Relaxed structures: P3121 Se(10-10) on F-43m AlSb(111)B

6 cells of Se(10-10) on 8 of AlSb(111)B, with [1-210] along [10-1]; the film is strained by +1.1% and +0.1% in the plane and −0.2% along its normal. The learned potential PET-MAD placed the film on the substrate, for up to three pairs of terminations. DFT then relaxed up to 6 Å on each side of the interface, with the rest of the substrate held and the rest of the film rigid, and the same atoms of each slab alone.

The interface (Al56Sb56Se108), relaxed in r2SCAN+rVV10:
220
Lattice="8.7189 0 0 0 15.1016 0 0 0 60.48" pbc="T T F"
Sb 4.366 0.295 7.597
Al 0.006 2.696 7.639
Sb 2.45 3.615 7.595
Sb 6.287 3.62 7.597
Al 2.02 6.187 7.643
Al 6.704 6.192 7.636
Sb 0.006 7.846 7.597
Al 4.365 10.246 7.639
Sb 1.928 11.171 7.597
Sb 6.809 11.166 7.595
Al 2.344 13.743 7.636
Al 6.379 13.738 7.643
Sb 4.363 7.543 7.73
Sb 0.004 15.094 7.73
Al 4.37 0.004 10.283
Al 2.187 3.78 10.281
Al 6.548 3.781 10.282
Al 0.01 7.555 10.283
Al 2.188 11.332 10.282
Al 6.546 11.33 10.281
Al 0.009 0.005 10.438
Al 4.369 7.556 10.438
Sb 2.207 1.273 11.246
Sb 6.532 1.274 11.246
Sb 0.009 5.04 11.223
Sb 4.367 5.019 11.245
Sb 2.173 8.825 11.246
Sb 6.566 8.823 11.246
Sb 0.007 12.57 11.245
Sb 4.368 12.591 11.223
Al 2.18 1.258 13.9
Al 6.539 1.258 13.9
Al 0 5.034 13.9
Al 4.359 5.034 13.9
Al 2.18 8.809 13.9
Al 6.539 8.809 13.9
Al 0 12.585 13.9
Al 4.359 12.585 13.9
Sb 0 2.517 14.79
Sb 4.359 2.517 14.79
Sb 2.18 6.292 14.79
Sb 6.539 6.292 14.79
Sb 0 10.068 14.79
Sb 4.359 10.068 14.79
Sb 2.18 13.843 14.79
Sb 6.539 13.843 14.79
Al 0 2.517 17.46
Al 4.359 2.517 17.46
Al 2.18 6.292 17.46
Al 6.539 6.292 17.46
Al 0 10.068 17.46
Al 4.359 10.068 17.46
Al 2.18 13.843 17.46
Al 6.539 13.843 17.46
Sb 0 0 18.35
Sb 4.359 0 18.35
Sb 2.18 3.775 18.35
Sb 6.539 3.775 18.35
Sb 0 7.551 18.35
Sb 4.359 7.551 18.35
Sb 2.18 11.326 18.35
Sb 6.539 11.326 18.35
Al 0 0 21.019
Al 4.359 0 21.019
Al 2.18 3.775 21.019
Al 6.539 3.775 21.019
Al 0 7.551 21.019
Al 4.359 7.551 21.019
Al 2.18 11.326 21.019
Al 6.539 11.326 21.019
Sb 2.18 1.258 21.909
Sb 6.539 1.258 21.909
Sb 0 5.034 21.909
Sb 4.359 5.034 21.909
Sb 2.18 8.809 21.909
Sb 6.539 8.809 21.909
Sb 0 12.585 21.909
Sb 4.359 12.585 21.909
Al 2.18 1.258 24.579
Al 6.539 1.258 24.579
Al 0 5.034 24.579
Al 4.359 5.034 24.579
Al 2.18 8.809 24.579
Al 6.539 8.809 24.579
Al 0 12.585 24.579
Al 4.359 12.585 24.579
Sb 0.007 2.528 25.389
Sb 4.354 2.527 25.414
Sb 2.18 6.289 25.448
Sb 4.344 10.054 25.446
Sb 6.544 6.283 25.479
Sb 8.716 10.058 25.52
Sb 6.551 13.838 25.52
Sb 2.188 13.856 25.547
Al 0.147 2.762 28.013
Al 4.28 2.771 28.049
Al 2.184 6.13 28.114
Al 4.283 10.086 28.113
Al 6.573 6.303 28.163
Al 0.088 10.13 28.23
Al 6.521 13.874 28.232
Al 2.256 13.856 28.279
Sb 0.027 0.165 28.79
Sb 4.421 0.235 28.895
Sb 4.328 7.511 28.932
Sb 6.477 11.29 28.94
Sb 6.577 3.761 29.003
Sb 0.068 7.523 28.995
Sb 2.224 11.375 29.185
Sb 2.203 3.798 29.339
Se 0.139 1.261 31.183
Al 6.572 2.359 31.283
Se 4.754 6.509 31.306
Se 5.945 10.384 31.304
Se 4.884 0.702 31.38
Se 0.306 6.41 31.387
Se 1.525 10.401 31.729
Se 7.585 12.871 32.286
Al 3.804 10.806 32.404
Se 3.274 7.495 32.841
Se 7.841 7.788 32.882
Se 0.285 14.613 32.853
Se 2.703 2.765 33.057
Se 3.718 13.057 33.159
Se 6.703 3.282 33.489
Se 0.859 3.966 33.599
Se 4.485 4.18 33.751
Se 0.663 9.206 33.885
Se 4.537 9.144 33.99
Se 5.921 13.204 33.966
Se 6.854 0.946 36.119
Se 2.632 0.954 36.107
Se 6.932 5.979 36.115
Se 2.654 11.023 36.104
Se 6.788 11 36.102
Se 2.64 6.002 36.156
Se 1.19 2.628 36.949
Se 1.198 12.717 36.927
Se 5.539 7.648 37.043
Se 1.18 7.674 36.999
Se 5.498 2.646 37.053
Se 5.455 12.7 37.128
Se 2.648 4.314 37.825
Se 7.007 4.314 37.825
Se 2.648 9.348 37.825
Se 7.007 9.348 37.825
Se 2.648 14.382 37.825
Se 7.007 14.382 37.825
Se 0.469 0.958 39.856
Se 4.829 0.958 39.856
Se 0.469 5.992 39.856
Se 4.829 5.992 39.856
Se 0.469 11.025 39.856
Se 4.829 11.025 39.856
Se 3.353 2.633 40.71
Se 7.713 2.633 40.71
Se 3.353 7.667 40.71
Se 7.713 7.667 40.71
Se 3.353 12.7 40.71
Se 7.713 12.7 40.71
Se 0.468 4.314 41.551
Se 4.827 4.314 41.551
Se 0.468 9.348 41.551
Se 4.827 9.348 41.551
Se 0.468 14.382 41.551
Se 4.827 14.382 41.551
Se 2.649 0.958 43.583
Se 7.008 0.958 43.583
Se 2.649 5.992 43.583
Se 7.008 5.992 43.583
Se 2.649 11.025 43.583
Se 7.008 11.025 43.583
Se 1.174 2.633 44.436
Se 5.533 2.633 44.436
Se 1.174 7.667 44.436
Se 5.533 7.667 44.436
Se 1.174 12.7 44.436
Se 5.533 12.7 44.436
Se 2.648 4.314 45.278
Se 7.007 4.314 45.278
Se 2.648 9.348 45.278
Se 7.007 9.348 45.278
Se 2.648 14.382 45.278
Se 7.007 14.382 45.278
Se 0.469 0.958 47.309
Se 4.829 0.958 47.309
Se 0.469 5.992 47.309
Se 4.829 5.992 47.309
Se 0.469 11.025 47.309
Se 4.829 11.025 47.309
Se 3.353 2.633 48.163
Se 7.713 2.633 48.163
Se 3.353 7.667 48.163
Se 7.713 7.667 48.163
Se 3.353 12.7 48.163
Se 7.713 12.7 48.163
Se 0.435 4.322 48.998
Se 4.794 4.322 48.998
Se 0.435 9.355 48.998
Se 4.794 9.355 48.998
Se 0.435 14.389 48.998
Se 4.794 14.389 48.998
Se 2.608 1.023 51.168
Se 6.967 1.023 51.168
Se 2.608 6.057 51.168
Se 6.967 6.057 51.168
Se 2.608 11.091 51.168
Se 6.967 11.091 51.168
Se 1.172 2.684 52.079
Se 5.532 2.684 52.079
Se 1.172 7.718 52.079
Se 5.532 7.718 52.079
Se 1.172 12.752 52.079
Se 5.532 12.752 52.079
Se 2.583 4.392 52.862
Se 6.942 4.392 52.862
Se 2.583 9.426 52.862
Se 6.942 9.426 52.862
Se 2.583 14.46 52.862
Se 6.942 14.46 52.862

The strained slab of P3121 Se(10-10) alone (Se108), relaxed in r2SCAN+rVV10:
108
Lattice="8.7189 0 0 0 15.1016 0 0 0 33.6" pbc="T T F"
Se 0.467 0.879 6.547
Se 4.825 0.886 6.549
Se 0.466 10.952 6.549
Se 0.465 5.914 6.551
Se 4.825 5.917 6.551
Se 4.824 10.954 6.552
Se 3.397 2.582 7.372
Se 7.758 2.575 7.37
Se 3.399 7.614 7.373
Se 7.759 7.613 7.37
Se 7.757 12.649 7.369
Se 3.398 12.652 7.372
Se 0.493 4.261 8.247
Se 4.852 4.267 8.249
Se 0.493 9.301 8.247
Se 4.851 9.301 8.249
Se 0.494 14.332 8.248
Se 4.852 14.339 8.249
Se 2.67 0.953 10.352
Se 7.03 0.953 10.352
Se 2.67 5.987 10.352
Se 7.03 5.987 10.352
Se 2.67 11.021 10.351
Se 7.03 11.021 10.351
Se 1.204 2.632 11.201
Se 5.563 2.632 11.201
Se 1.204 7.666 11.201
Se 5.563 7.666 11.201
Se 1.204 12.699 11.202
Se 5.564 12.699 11.202
Se 2.672 4.314 12.057
Se 7.032 4.314 12.057
Se 2.672 9.348 12.057
Se 7.032 9.348 12.057
Se 2.672 14.382 12.057
Se 7.032 14.382 12.057
Se 0.494 0.958 14.089
Se 4.853 0.958 14.089
Se 0.494 5.992 14.089
Se 4.853 5.992 14.089
Se 0.494 11.025 14.089
Se 4.853 11.025 14.089
Se 3.378 2.633 14.943
Se 7.737 2.633 14.943
Se 3.378 7.666 14.943
Se 7.737 7.666 14.943
Se 3.378 12.7 14.943
Se 7.737 12.7 14.943
Se 0.492 4.314 15.784
Se 4.852 4.314 15.784
Se 0.492 9.348 15.784
Se 4.852 9.348 15.784
Se 0.492 14.382 15.784
Se 4.852 14.382 15.784
Se 2.673 0.958 17.816
Se 7.033 0.958 17.816
Se 2.673 5.992 17.816
Se 7.033 5.992 17.816
Se 2.673 11.025 17.816
Se 7.033 11.025 17.816
Se 1.198 2.633 18.669
Se 5.558 2.633 18.669
Se 1.198 7.666 18.669
Se 5.558 7.666 18.669
Se 1.198 12.7 18.669
Se 5.558 12.7 18.669
Se 2.672 4.314 19.511
Se 7.032 4.314 19.511
Se 2.672 9.348 19.511
Se 7.032 9.348 19.511
Se 2.672 14.382 19.511
Se 7.032 14.382 19.511
Se 0.494 0.958 21.542
Se 4.853 0.958 21.542
Se 0.494 5.992 21.542
Se 4.853 5.992 21.542
Se 0.494 11.025 21.542
Se 4.853 11.025 21.542
Se 3.378 2.633 22.396
Se 7.737 2.633 22.396
Se 3.378 7.666 22.396
Se 7.737 7.666 22.396
Se 3.378 12.7 22.396
Se 7.737 12.7 22.396
Se 0.46 4.321 23.231
Se 4.819 4.321 23.231
Se 0.46 9.355 23.231
Se 4.819 9.355 23.231
Se 0.46 14.389 23.231
Se 4.819 14.389 23.231
Se 2.633 1.023 25.401
Se 6.992 1.023 25.401
Se 2.633 6.057 25.401
Se 6.992 6.057 25.401
Se 2.633 11.091 25.401
Se 6.992 11.091 25.401
Se 1.197 2.684 26.312
Se 5.556 2.684 26.312
Se 1.197 7.718 26.312
Se 5.556 7.718 26.312
Se 1.197 12.752 26.312
Se 5.556 12.752 26.312
Se 2.607 4.392 27.095
Se 6.967 4.392 27.095
Se 2.607 9.426 27.095
Se 6.967 9.426 27.095
Se 2.607 14.46 27.095
Se 6.967 14.46 27.095

The interface (Al56Sb56Se108), relaxed in r2SCAN+rVV10:
220
Lattice="8.7189 0 0 0 15.1016 0 0 0 61.44" pbc="T T F"
Sb 2.174 6.286 6.918
Sb 6.533 13.837 6.918
Al 2.187 4.044 8.614
Al 0.24 7.416 8.614
Al 4.117 7.406 8.604
Al 6.546 11.595 8.614
Al 4.6 14.966 8.614
Al 8.476 14.956 8.604
Sb 2.177 1.254 9.139
Sb 6.536 8.804 9.139
Al 6.551 3.777 9.545
Al 2.192 11.328 9.545
Sb 6.549 1.226 9.834
Sb 4.338 5.048 9.836
Sb 0.04 5.053 9.838
Sb 2.189 8.776 9.834
Sb 4.399 12.604 9.838
Sb 8.698 12.599 9.836
Al 2.179 1.258 12.103
Al 6.538 8.809 12.103
Al 6.539 1.267 12.472
Al 4.367 5.029 12.473
Al 8.71 5.029 12.475
Al 2.179 8.818 12.472
Al 0.008 12.58 12.473
Al 4.351 12.579 12.475
Sb 0 2.517 13.253
Sb 4.359 2.517 13.253
Sb 2.18 6.292 13.253
Sb 6.539 6.292 13.253
Sb 0 10.068 13.253
Sb 4.359 10.068 13.253
Sb 2.18 13.843 13.253
Sb 6.539 13.843 13.253
Al 0 2.517 15.923
Al 4.359 2.517 15.923
Al 2.18 6.292 15.923
Al 6.539 6.292 15.923
Al 0 10.068 15.923
Al 4.359 10.068 15.923
Al 2.18 13.843 15.923
Al 6.539 13.843 15.923
Sb 0 0 16.813
Sb 4.359 0 16.813
Sb 2.18 3.775 16.813
Sb 6.539 3.775 16.813
Sb 0 7.551 16.813
Sb 4.359 7.551 16.813
Sb 2.18 11.326 16.813
Sb 6.539 11.326 16.813
Al 0 0 19.483
Al 4.359 0 19.483
Al 2.18 3.775 19.483
Al 6.539 3.775 19.483
Al 0 7.551 19.483
Al 4.359 7.551 19.483
Al 2.18 11.326 19.483
Al 6.539 11.326 19.483
Sb 2.18 1.258 20.372
Sb 6.539 1.258 20.372
Sb 0 5.034 20.372
Sb 4.359 5.034 20.372
Sb 2.18 8.809 20.372
Sb 6.539 8.809 20.372
Sb 0 12.585 20.372
Sb 4.359 12.585 20.372
Al 2.18 1.258 23.042
Al 6.539 1.258 23.042
Al 0 5.034 23.042
Al 4.359 5.034 23.042
Al 2.18 8.809 23.042
Al 6.539 8.809 23.042
Al 0 12.585 23.042
Al 4.359 12.585 23.042
Sb 0 2.517 23.932
Sb 4.359 2.517 23.932
Sb 2.18 6.292 23.932
Sb 6.539 6.292 23.932
Sb 0 10.068 23.932
Sb 4.359 10.068 23.932
Sb 2.18 13.843 23.932
Sb 6.539 13.843 23.932
Al 0.008 2.534 26.592
Al 4.382 2.53 26.588
Al 2.191 6.317 26.618
Al 6.555 6.311 26.587
Al 0.014 10.09 26.609
Al 4.352 10.094 26.608
Al 2.187 13.822 26.591
Al 6.541 13.852 26.61
Sb 6.553 3.802 27.393
Sb 0.041 0.022 27.467
Sb 4.328 0.025 27.485
Sb 2.202 3.759 27.481
Sb 4.404 7.582 27.511
Sb 8.703 7.58 27.527
Sb 2.181 11.333 27.486
Sb 6.543 11.315 27.524
Al 6.597 3.877 30.016
Al 4.975 14.737 30.032
Al 8.15 14.746 30.018
Al 2.265 4.412 30.052
Al 0.652 7.179 30.084
Al 3.789 7.199 30.078
Al 2.189 11.348 30.143
Al 6.558 12.061 30.094
Sb 6.56 1.418 31.075
Sb 0.002 4.928 31.269
Sb 4.505 4.979 31.298
Sb 2.211 8.893 31.311
Sb 0.098 12.596 31.341
Sb 4.29 12.568 31.323
Se 2.998 1.121 33.899
Se 2.788 6.272 33.982
Se 7.308 1.014 34.123
Se 7.24 6.187 34.058
Se 3.004 11.159 34.144
Se 7.419 11.102 34.177
Se 1.542 2.795 34.731
Se 5.93 2.773 34.894
Se 5.754 7.851 34.932
Se 6.005 12.841 34.918
Se 1.592 12.92 34.914
Se 1.363 7.889 35.043
Se 2.977 4.513 35.574
Se 3.097 14.608 35.647
Se 7.409 4.481 35.701
Se 7.237 9.442 35.89
Se 2.905 9.485 35.86
Se 7.436 14.471 35.919
Se 5.194 11.18 37.747
Se 0.833 1.107 37.751
Se 5.239 1.108 37.76
Se 0.854 6.134 37.76
Se 5.198 6.133 37.755
Se 0.806 11.182 37.76
Se 3.746 2.786 38.567
Se 8.084 2.787 38.589
Se 3.732 7.809 38.62
Se 8.1 7.798 38.646
Se 3.723 12.869 38.578
Se 8.067 12.843 38.667
Se 0.848 4.454 39.449
Se 5.207 4.454 39.449
Se 0.848 9.488 39.449
Se 5.207 9.488 39.449
Se 0.848 14.522 39.449
Se 5.207 14.522 39.449
Se 3.029 1.098 41.48
Se 7.388 1.098 41.48
Se 3.029 6.132 41.48
Se 7.388 6.132 41.48
Se 3.029 11.166 41.48
Se 7.388 11.166 41.48
Se 1.553 2.773 42.334
Se 5.913 2.773 42.334
Se 1.553 7.807 42.334
Se 5.913 7.807 42.334
Se 1.553 12.841 42.334
Se 5.913 12.841 42.334
Se 3.027 4.454 43.175
Se 7.387 4.454 43.175
Se 3.027 9.488 43.175
Se 7.387 9.488 43.175
Se 3.027 14.522 43.175
Se 7.387 14.522 43.175
Se 0.849 1.098 45.207
Se 5.208 1.098 45.207
Se 0.849 6.132 45.207
Se 5.208 6.132 45.207
Se 0.849 11.166 45.207
Se 5.208 11.166 45.207
Se 3.733 2.773 46.061
Se 8.093 2.773 46.061
Se 3.733 7.807 46.061
Se 8.093 7.807 46.061
Se 3.733 12.841 46.061
Se 8.093 12.841 46.061
Se 0.848 4.454 46.902
Se 5.207 4.454 46.902
Se 0.848 9.488 46.902
Se 5.207 9.488 46.902
Se 0.848 14.522 46.902
Se 5.207 14.522 46.902
Se 3.029 1.098 48.933
Se 7.388 1.098 48.933
Se 3.029 6.132 48.933
Se 7.388 6.132 48.933
Se 3.029 11.166 48.933
Se 7.388 11.166 48.933
Se 1.553 2.773 49.787
Se 5.913 2.773 49.787
Se 1.553 7.807 49.787
Se 5.913 7.807 49.787
Se 1.553 12.841 49.787
Se 5.913 12.841 49.787
Se 2.994 4.462 50.622
Se 7.354 4.462 50.622
Se 2.994 9.496 50.622
Se 7.354 9.496 50.622
Se 2.994 14.53 50.622
Se 7.354 14.53 50.622
Se 0.808 1.164 52.792
Se 5.168 1.164 52.792
Se 0.808 6.197 52.792
Se 5.168 6.197 52.792
Se 0.808 11.231 52.792
Se 5.168 11.231 52.792
Se 3.732 2.825 53.703
Se 8.091 2.825 53.703
Se 3.732 7.858 53.703
Se 8.091 7.858 53.703
Se 3.732 12.892 53.703
Se 8.091 12.892 53.703
Se 0.783 4.532 54.486
Se 5.142 4.532 54.486
Se 0.783 9.566 54.486
Se 5.142 9.566 54.486
Se 0.783 14.6 54.486
Se 5.142 14.6 54.486
